Relaxed structures from a DFT study of AlFI2 adsorbed on Al-terminated Al3Ta(110)

They can include metastable forms and reference structures, such as a clean host or a free molecule. Learned potentials proposed many of the starting structures, and made any amorphous part.

A slab (Al67FI2Ta18), relaxed in rev-vdW-DF2 with the first 48 atoms held:
88
Lattice="10.8783 0 0 -2.7196 12.8247 0 0 0 25" pbc="T T F"
Al 1.36 2.138 6
Al 4.079 2.138 6
Al 6.799 2.138 6
Al 9.518 2.138 6
Al -1.36 6.412 6
Al 1.36 6.412 6
Al 4.079 6.412 6
Al 6.799 6.412 6
Al -1.36 10.687 6
Al 1.36 10.687 6
Al 4.079 10.687 6
Al 6.799 10.687 6
Al 0 0 7.36
Ta 2.72 0 7.36
Al 5.439 0 7.36
Ta 8.159 0 7.36
Ta 0 4.275 7.36
Al 2.72 4.275 7.36
Ta 5.439 4.275 7.36
Al 8.159 4.275 7.36
Al 0 8.55 7.36
Ta 2.72 8.55 7.36
Al 5.439 8.55 7.36
Ta 8.159 8.55 7.36
Al 1.36 2.138 8.72
Al 4.079 2.138 8.72
Al 6.799 2.138 8.72
Al 9.518 2.138 8.72
Al -1.36 6.412 8.72
Al 1.36 6.412 8.72
Al 4.079 6.412 8.72
Al 6.799 6.412 8.72
Al -1.36 10.687 8.72
Al 1.36 10.687 8.72
Al 4.079 10.687 8.72
Al 6.799 10.687 8.72
Ta 0 0 10.079
Al 2.72 0 10.079
Ta 5.439 0 10.079
Al 8.159 0 10.079
Al 0 4.275 10.079
Ta 2.72 4.275 10.079
Al 5.439 4.275 10.079
Ta 8.159 4.275 10.079
Ta 0 8.55 10.079
Al 2.72 8.55 10.079
Ta 5.439 8.55 10.079
Al 8.159 8.55 10.079
Al 1.36 2.136 11.403
Al 4.078 2.133 11.43
Al 6.797 2.141 11.401
Al 9.518 2.142 11.398
Al -1.36 6.413 11.415
Al 1.362 6.412 11.419
Al 4.08 6.41 11.416
Al 6.801 6.413 11.412
Al -1.359 10.69 11.395
Al 1.362 10.686 11.418
Al 4.077 10.682 11.408
Al 6.799 10.684 11.416
Ta 2.711 0 12.826
Ta 8.154 -0.001 12.775
Ta -0.003 4.264 12.782
Ta 5.446 4.266 12.794
Ta 8.16 8.547 12.79
Ta 2.729 8.553 12.784
Al 5.441 0 12.989
Al 10.858 0.016 12.962
Al 2.72 4.255 13.048
Al 8.164 4.29 12.991
Al 5.445 8.544 13.005
Al 0.006 8.551 13.027
Al 6.839 2.15 14.021
Al 9.498 2.144 14.028
Al -1.395 10.678 14.01
Al 4.101 10.678 14.035
Al 1.301 2.151 14.07
Al 4.152 2.182 14.135
Al -1.35 6.406 14.055
Al 1.362 6.41 14.06
Al 4.075 6.412 14.054
Al 6.799 6.405 14.051
Al 1.391 10.643 14.114
Al 6.793 10.692 14.059
Al 2.857 0.157 15.511
F 4.054 1.507 15.914
I 0.906 1.277 16.925
I 1.089 10.979 16.988

A slab (Al67FI2Ta18), relaxed in rev-vdW-DF2 with the first 48 atoms held:
88
Lattice="10.8783 0 0 -2.7196 12.8247 0 0 0 25" pbc="T T F"
Al 1.36 2.138 6
Al 4.079 2.138 6
Al 6.799 2.138 6
Al 9.518 2.138 6
Al -1.36 6.412 6
Al 1.36 6.412 6
Al 4.079 6.412 6
Al 6.799 6.412 6
Al -1.36 10.687 6
Al 1.36 10.687 6
Al 4.079 10.687 6
Al 6.799 10.687 6
Al 0 0 7.36
Ta 2.72 0 7.36
Al 5.439 0 7.36
Ta 8.159 0 7.36
Ta 0 4.275 7.36
Al 2.72 4.275 7.36
Ta 5.439 4.275 7.36
Al 8.159 4.275 7.36
Al 0 8.55 7.36
Ta 2.72 8.55 7.36
Al 5.439 8.55 7.36
Ta 8.159 8.55 7.36
Al 1.36 2.138 8.72
Al 4.079 2.138 8.72
Al 6.799 2.138 8.72
Al 9.518 2.138 8.72
Al -1.36 6.412 8.72
Al 1.36 6.412 8.72
Al 4.079 6.412 8.72
Al 6.799 6.412 8.72
Al -1.36 10.687 8.72
Al 1.36 10.687 8.72
Al 4.079 10.687 8.72
Al 6.799 10.687 8.72
Ta 0 0 10.079
Al 2.72 0 10.079
Ta 5.439 0 10.079
Al 8.159 0 10.079
Al 0 4.275 10.079
Ta 2.72 4.275 10.079
Al 5.439 4.275 10.079
Ta 8.159 4.275 10.079
Ta 0 8.55 10.079
Al 2.72 8.55 10.079
Ta 5.439 8.55 10.079
Al 8.159 8.55 10.079
Al 1.361 2.136 11.403
Al 4.078 2.133 11.429
Al 6.797 2.141 11.401
Al 9.518 2.141 11.398
Al -1.36 6.413 11.414
Al 1.362 6.412 11.419
Al 4.08 6.41 11.416
Al 6.801 6.414 11.411
Al -1.36 10.69 11.395
Al 1.362 10.686 11.418
Al 4.077 10.682 11.408
Al 6.798 10.684 11.416
Ta 2.711 0 12.826
Ta -0.002 4.264 12.783
Ta 5.447 4.266 12.793
Ta 8.16 8.547 12.79
Ta 2.729 8.553 12.784
Ta 5.434 12.823 12.775
Al 5.442 -0.001 12.989
Al 10.857 0.016 12.963
Al 2.721 4.255 13.046
Al 8.165 4.29 12.99
Al 5.446 8.544 13.005
Al 0.006 8.551 13.027
Al 9.499 2.144 14.027
Al 6.839 2.15 14.021
Al -1.394 10.679 14.01
Al 4.101 10.678 14.036
Al 1.302 2.15 14.072
Al 4.154 2.183 14.135
Al -1.349 6.406 14.055
Al 1.363 6.409 14.06
Al 4.076 6.411 14.054
Al 6.799 6.404 14.051
Al 1.391 10.642 14.115
Al 6.793 10.691 14.059
Al 2.86 0.158 15.511
F 4.06 1.509 15.909
I 0.915 1.288 16.925
I 1.1 10.984 16.989

A slab (Al67FI2Ta18), relaxed in rev-vdW-DF2 with the first 48 atoms held:
88
Lattice="10.8783 0 0 -2.7196 12.8247 0 0 0 25" pbc="T T F"
Al 1.36 2.138 6
Al 4.079 2.138 6
Al 6.799 2.138 6
Al 9.518 2.138 6
Al -1.36 6.412 6
Al 1.36 6.412 6
Al 4.079 6.412 6
Al 6.799 6.412 6
Al -1.36 10.687 6
Al 1.36 10.687 6
Al 4.079 10.687 6
Al 6.799 10.687 6
Al 0 0 7.36
Ta 2.72 0 7.36
Al 5.439 0 7.36
Ta 8.159 0 7.36
Ta 0 4.275 7.36
Al 2.72 4.275 7.36
Ta 5.439 4.275 7.36
Al 8.159 4.275 7.36
Al 0 8.55 7.36
Ta 2.72 8.55 7.36
Al 5.439 8.55 7.36
Ta 8.159 8.55 7.36
Al 1.36 2.138 8.72
Al 4.079 2.138 8.72
Al 6.799 2.138 8.72
Al 9.518 2.138 8.72
Al -1.36 6.412 8.72
Al 1.36 6.412 8.72
Al 4.079 6.412 8.72
Al 6.799 6.412 8.72
Al -1.36 10.687 8.72
Al 1.36 10.687 8.72
Al 4.079 10.687 8.72
Al 6.799 10.687 8.72
Ta 0 0 10.079
Al 2.72 0 10.079
Ta 5.439 0 10.079
Al 8.159 0 10.079
Al 0 4.275 10.079
Ta 2.72 4.275 10.079
Al 5.439 4.275 10.079
Ta 8.159 4.275 10.079
Ta 0 8.55 10.079
Al 2.72 8.55 10.079
Ta 5.439 8.55 10.079
Al 8.159 8.55 10.079
Al 1.359 2.141 11.384
Al 4.081 2.135 11.414
Al 6.803 2.135 11.406
Al 9.518 2.139 11.43
Al 1.358 6.409 11.385
Al 4.082 6.416 11.412
Al 6.804 6.415 11.405
Al 9.518 6.41 11.43
Al -1.361 10.684 11.419
Al 1.36 10.687 11.412
Al 4.077 10.689 11.411
Al 6.796 10.688 11.415
Ta 8.147 0.005 12.773
Ta 5.449 4.276 12.783
Ta 8.148 8.543 12.776
Ta 2.718 8.553 12.785
Ta -0.001 12.823 12.786
Ta 0.017 4.274 12.86
Al 2.751 4.276 12.971
Al 8.165 4.275 13.032
Al -0.012 8.551 13.01
Al 5.434 8.563 13.001
Al 2.713 12.816 12.999
Al 8.149 12.82 13.01
Al 1.404 2.103 13.985
Al 6.78 2.12 14.031
Al 1.405 6.448 13.986
Al 6.776 6.429 14.029
Al 4.084 10.698 14.049
Al 4.095 2.135 14.057
Al 9.482 2.08 14.15
Al 4.093 6.414 14.055
Al 9.483 6.466 14.149
Al -1.37 10.679 14.064
Al 1.355 10.684 14.056
Al 6.798 10.688 14.056
Al 0.155 4.278 15.593
F 1.587 4.32 16.493
I 9.798 2.166 16.89
I -1.175 6.331 16.894

A slab (Al67FI2Ta18), relaxed in rev-vdW-DF2 with the first 48 atoms held:
88
Lattice="10.8783 0 0 -2.7196 12.8247 0 0 0 25" pbc="T T F"
Al 1.36 2.138 6
Al 4.079 2.138 6
Al 6.799 2.138 6
Al 9.518 2.138 6
Al -1.36 6.412 6
Al 1.36 6.412 6
Al 4.079 6.412 6
Al 6.799 6.412 6
Al -1.36 10.687 6
Al 1.36 10.687 6
Al 4.079 10.687 6
Al 6.799 10.687 6
Al 0 0 7.36
Ta 2.72 0 7.36
Al 5.439 0 7.36
Ta 8.159 0 7.36
Ta 0 4.275 7.36
Al 2.72 4.275 7.36
Ta 5.439 4.275 7.36
Al 8.159 4.275 7.36
Al 0 8.55 7.36
Ta 2.72 8.55 7.36
Al 5.439 8.55 7.36
Ta 8.159 8.55 7.36
Al 1.36 2.138 8.72
Al 4.079 2.138 8.72
Al 6.799 2.138 8.72
Al 9.518 2.138 8.72
Al -1.36 6.412 8.72
Al 1.36 6.412 8.72
Al 4.079 6.412 8.72
Al 6.799 6.412 8.72
Al -1.36 10.687 8.72
Al 1.36 10.687 8.72
Al 4.079 10.687 8.72
Al 6.799 10.687 8.72
Ta 0 0 10.079
Al 2.72 0 10.079
Ta 5.439 0 10.079
Al 8.159 0 10.079
Al 0 4.275 10.079
Ta 2.72 4.275 10.079
Al 5.439 4.275 10.079
Ta 8.159 4.275 10.079
Ta 0 8.55 10.079
Al 2.72 8.55 10.079
Ta 5.439 8.55 10.079
Al 8.159 8.55 10.079
Al 1.359 2.134 11.416
Al 4.08 2.14 11.395
Al 6.801 2.136 11.419
Al 9.516 2.132 11.408
Al 1.359 6.416 11.399
Al 4.08 6.411 11.402
Al 6.797 6.408 11.43
Al 9.516 6.416 11.401
Al -1.358 10.688 11.412
Al 1.36 10.688 11.414
Al 4.081 10.687 11.419
Al 6.799 10.684 11.416
Ta 8.168 0.004 12.784
Ta -0.005 4.274 12.775
Ta 5.43 4.275 12.826
Ta 2.717 8.54 12.782
Ta 8.166 8.541 12.794
Ta 0.001 12.822 12.79
Al 5.445 0.001 13.027
Al 2.698 4.291 12.962
Al 8.16 4.274 12.989
Al 5.44 8.53 13.048
Al 0.005 8.565 12.99
Al -2.713 12.819 13.004
Al 4.043 2.128 14.009
Al 9.54 2.128 14.034
Al -1.32 6.425 14.021
Al 1.34 6.419 14.028
Al 1.354 2.142 14.059
Al 6.83 2.093 14.116
Al 4.02 6.426 14.069
Al 6.872 6.457 14.137
Al -1.36 10.68 14.051
Al 1.37 10.681 14.055
Al 4.082 10.685 14.06
Al 6.795 10.687 14.054
Al 5.572 4.434 15.511
F 6.776 5.783 15.911
I 3.626 5.558 16.929
I 6.529 2.431 16.988
